Relaxed structures: I41/amd Sn(110) on P63/mmc Ru(10-11)

4 cells of Sn(110) on 4 of Ru(10-11), with [001] along [01-1-1]; the film is strained by +3.5% and −3.5% in the plane and +0.2% along its normal. The learned potential PET-MAD placed the film on the substrate, for up to three pairs of terminations. DFT then relaxed up to 6 Å on each side of the interface, with the rest of the substrate held and the rest of the film rigid, and the same atoms of each slab alone.

The interface (Ru48Sn24), relaxed in r2SCAN+rVV10:
72
Lattice="-4.0487 4.8653 0 -6.7479 -4.8653 0 0 0 35.84" pbc="T T F"
Ru -9.448 -0.173 6.526
Ru -6.749 -0.173 6.526
Ru -4.05 -0.173 6.526
Ru -1.351 -0.173 6.526
Ru -8.098 -2.393 6.81
Ru -5.398 -2.393 6.81
Ru -6.748 2.472 6.81
Ru -4.049 2.472 6.81
Ru -6.75 -3.947 8.482
Ru -8.1 0.918 8.482
Ru -5.4 0.918 8.482
Ru -2.701 0.918 8.482
Ru -9.447 -1.321 8.786
Ru -6.748 -1.321 8.786
Ru -4.049 -1.321 8.786
Ru -5.399 3.544 8.786
Ru -8.098 -2.808 10.536
Ru -5.399 -2.808 10.536
Ru -6.749 2.057 10.536
Ru -4.049 2.057 10.536
Ru -8.098 -0.189 10.872
Ru -5.399 -0.189 10.872
Ru -2.7 -0.189 10.872
Ru -4.049 4.677 10.872
Ru -6.746 -1.685 12.57
Ru -4.049 -1.68 12.563
Ru -5.397 3.181 12.568
Ru -2.698 3.187 12.563
Ru -9.434 0.933 12.906
Ru -6.755 0.927 12.903
Ru -4.037 0.932 12.905
Ru -1.358 0.925 12.903
Ru -8.097 -0.534 14.643
Ru -5.392 -0.532 14.604
Ru -2.698 -0.53 14.639
Ru -4.043 4.337 14.601
Ru -6.745 -2.793 14.995
Ru -4.024 -2.804 14.954
Ru -5.396 2.07 14.991
Ru -2.679 2.07 14.955
Ru -9.436 0.527 16.636
Ru -4.042 0.533 16.63
Ru -6.742 0.558 16.663
Ru -1.353 0.561 16.65
Ru -5.379 -1.699 16.889
Ru -4.039 3.177 16.889
Ru -8.064 -1.678 16.967
Ru -2.669 -1.671 16.958
Sn -8.175 1.713 18.791
Sn -2.831 1.724 18.785
Sn -6.355 -0.711 19.077
Sn -1.03 -0.691 19.062
Sn -6.17 -3.971 20.998
Sn -4.319 0.289 21.035
Sn -8.332 -1.557 21.052
Sn -6.477 2.608 21.162
Sn -4.95 -2.249 23.19
Sn -6.938 0.152 23.201
Sn -4.751 4.088 23.221
Sn -2.746 1.588 23.253
Sn -7.352 -2.406 25.239
Sn -2.966 -1.19 25.239
Sn -9.377 0.026 25.239
Sn -4.99 1.242 25.239
Sn -6.176 -0.57 27.418
Sn -1.79 0.647 27.418
Sn -8.2 1.863 27.418
Sn -3.814 3.079 27.418
Sn -6.336 -3.637 29.36
Sn -8.36 -1.204 29.36
Sn -3.974 0.012 29.36
Sn -5.998 2.445 29.36

The strained slab of I41/amd Sn(110) alone (Sn24), relaxed in r2SCAN+rVV10:
24
Lattice="-4.0487 4.8653 0 -6.7479 -4.8653 0 0 0 24" pbc="T T F"
Sn -4.376 -2.217 6.796
Sn -6.401 0.216 6.796
Sn -2.014 1.432 6.796
Sn -4.039 3.864 6.797
Sn -6.339 -3.445 8.7
Sn -8.363 -1.012 8.7
Sn -3.977 0.205 8.7
Sn -6.002 2.637 8.7
Sn -5.334 -1.307 11.011
Sn -0.947 -0.091 11.012
Sn -7.358 1.125 11.012
Sn -2.972 2.341 11.011
Sn -7.357 -2.373 13.004
Sn -2.97 -1.157 13.004
Sn -9.381 0.06 13.004
Sn -4.995 1.276 13.004
Sn -4.156 -2.969 15.184
Sn -6.18 -0.536 15.184
Sn -1.794 0.68 15.184
Sn -3.818 3.113 15.184
Sn -6.34 -3.603 17.125
Sn -8.365 -1.171 17.125
Sn -3.978 0.046 17.125
Sn -6.003 2.478 17.125
